Relaxed surfaces of Ga7BN8 (Cm)

Miller indices refer to the conventional cell with roughly a = 10.2 Å, b = 6.3 Å, c = 7.5 Å, beta = 133.2°. A slab's termination, or an adsorbate's site, needn't be the most stable one. Unless it was free, the lattice is the bulk crystal's, which may come from another functional.

A (001) slab (2 B, 14 Ga and 16 N atoms), relaxed in r2SCAN+rVV10 with the first 16 atoms held:
32
Lattice="5.9298 0 0 -2.6865 5.2863 0 0 0 23.1188" pbc="T T F"
Ga 0.701 1.386 9.901
Ga 2.326 4.033 9.901
N 2.291 0.212 9.971
N 4.092 3.148 9.971
N 0.774 3.163 10.746
N 5.272 0.403 10.769
Ga 3.664 1.39 10.774
B -0.619 4.018 10.764
N -1.068 4.294 12.345
Ga 5.891 0.024 12.516
N 3.074 1.752 12.536
Ga 1.434 2.758 12.528
Ga 2.872 0.096 13.45
N 0.174 1.677 13.458
Ga 4.459 2.682 13.45
N 1.827 4.371 13.458
N -1.133 4.333 7.052
N 3.191 1.681 7.231
Ga 1.663 2.618 7.349
Ga -2.656 5.268 7.317
Ga 2.827 0.027 8.021
N 0.179 1.709 8.024
Ga 4.5 2.754 8.021
N 1.801 4.353 8.024
N 2.402 0.553 15.371
Ga 0.637 1.465 15.385
N 3.838 2.894 15.371
Ga 2.226 4.054 15.385
B 3.763 1.329 15.698
N 4.945 0.604 15.918
Ga -0.58 3.994 15.997
N 0.927 3.069 16.292

A (010) slab (4 B, 28 Ga and 32 N atoms), relaxed in r2SCAN+rVV10:
64
Lattice="7.3621 0 0 -0.4547 7.3806 0 0 0 26.4103" pbc="T T F"
N -0.283 6.294 6.879
Ga 5.274 5.697 7.138
Ga 1.516 5.824 7.201
N 3.38 6.339 7.383
N 5.257 4.202 8.288
N 1.699 4.334 8.44
N 1.169 1.344 8.48
Ga 6.795 7.378 8.454
Ga 3.5 3.692 8.614
N 5.385 0.374 8.747
B 3.698 7.012 8.655
Ga 0.411 2.976 8.769
N 2.779 6.862 9.936
Ga 2.231 1.182 10.043
Ga 5.387 1.709 10.118
N 3.627 2.498 10.073
Ga 5.875 4.743 10.081
Ga 1.456 5.406 10.098
N -0.252 6.225 10.063
N 6.816 3.064 10.436
N 1.517 4.191 11.641
N 4.653 4.948 11.557
Ga 3.836 6.67 11.622
Ga 6.879 7.344 11.622
N 5.575 0.654 11.69
N 1.181 1.506 11.718
B 0.385 2.947 11.719
Ga 3.337 3.532 11.663
N 6.784 3.103 13.078
Ga 5.785 4.817 13.132
Ga 5.39 1.714 13.225
N 3.663 2.53 13.25
Ga 1.481 5.404 13.185
N -0.246 6.22 13.161
Ga 2.332 1.126 13.278
N 2.875 6.793 13.333
N 1.667 4.345 14.721
N 4.634 5.196 14.692
B 3.839 6.637 14.692
Ga 6.791 7.222 14.748
N 5.425 0.501 14.77
Ga 0.382 2.98 14.789
Ga 3.425 3.654 14.789
N 1.199 1.257 14.854
N 2.907 6.754 15.975
Ga 2.422 1.052 16.329
Ga 5.365 1.716 16.312
N 3.657 2.535 16.347
Ga 1.479 5.399 16.292
N -0.281 6.188 16.338
Ga 5.684 4.872 16.367
N 6.688 3.172 16.474
Ga 3.865 6.667 17.642
N 1.477 4.064 17.663
Ga 0.046 0.002 17.796
B 0.244 3.322 17.756
N 4.623 5.034 17.93
N 5.608 0.643 17.97
Ga 3.342 3.688 17.956
N 1.804 0.512 18.123
N -0.073 2.649 19.027
Ga 5.424 2.133 19.209
Ga 1.82 2.006 19.272
N 3.626 2.604 19.531

A (001) slab (3 B, 21 Ga and 24 N atoms), relaxed in r2SCAN+rVV10 with the first 24 atoms held:
48
Lattice="5.9298 0 0 -2.6865 5.2863 0 0 0 28.4941" pbc="T T F"
N 0.774 3.163 10.746
N 5.272 0.403 10.769
Ga 3.664 1.39 10.774
B -0.619 4.018 10.764
N -1.068 4.294 12.345
Ga 5.891 0.024 12.516
N 3.074 1.752 12.536
Ga 1.434 2.758 12.528
Ga 2.872 0.096 13.45
N 0.174 1.677 13.458
Ga 4.459 2.682 13.45
N 1.827 4.371 13.458
N 2.45 0.517 15.347
Ga 0.684 1.403 15.277
N 3.892 2.868 15.347
Ga 2.303 4.041 15.277
N 5.062 0.533 16.122
B 3.669 1.387 16.139
N 0.944 3.059 16.145
Ga -0.665 4.046 16.149
N 3.219 1.663 17.721
Ga 5.722 0.127 17.903
Ga 1.563 2.679 17.891
N -1.255 4.408 17.911
N -1.115 4.322 7.069
N 3.21 1.669 7.273
Ga -2.639 5.257 7.339
Ga 1.682 2.606 7.376
Ga 2.843 0.01 8.046
N 0.198 1.697 8.048
Ga 4.522 2.747 8.046
N 1.82 4.341 8.048
Ga 0.723 1.369 9.928
Ga 2.35 4.021 9.928
N 2.293 0.182 10.001
N 4.12 3.159 10.001
Ga 2.849 0.048 18.766
N 0.194 1.72 18.845
Ga 4.492 2.725 18.766
N 1.798 4.334 18.845
N 2.223 0.25 20.707
N 4.027 3.191 20.707
Ga 0.609 1.407 20.767
Ga 2.265 4.106 20.767
B -0.542 3.971 21.039
Ga 3.734 1.347 21.342
N 0.637 3.247 21.281
N 5.237 0.425 21.671
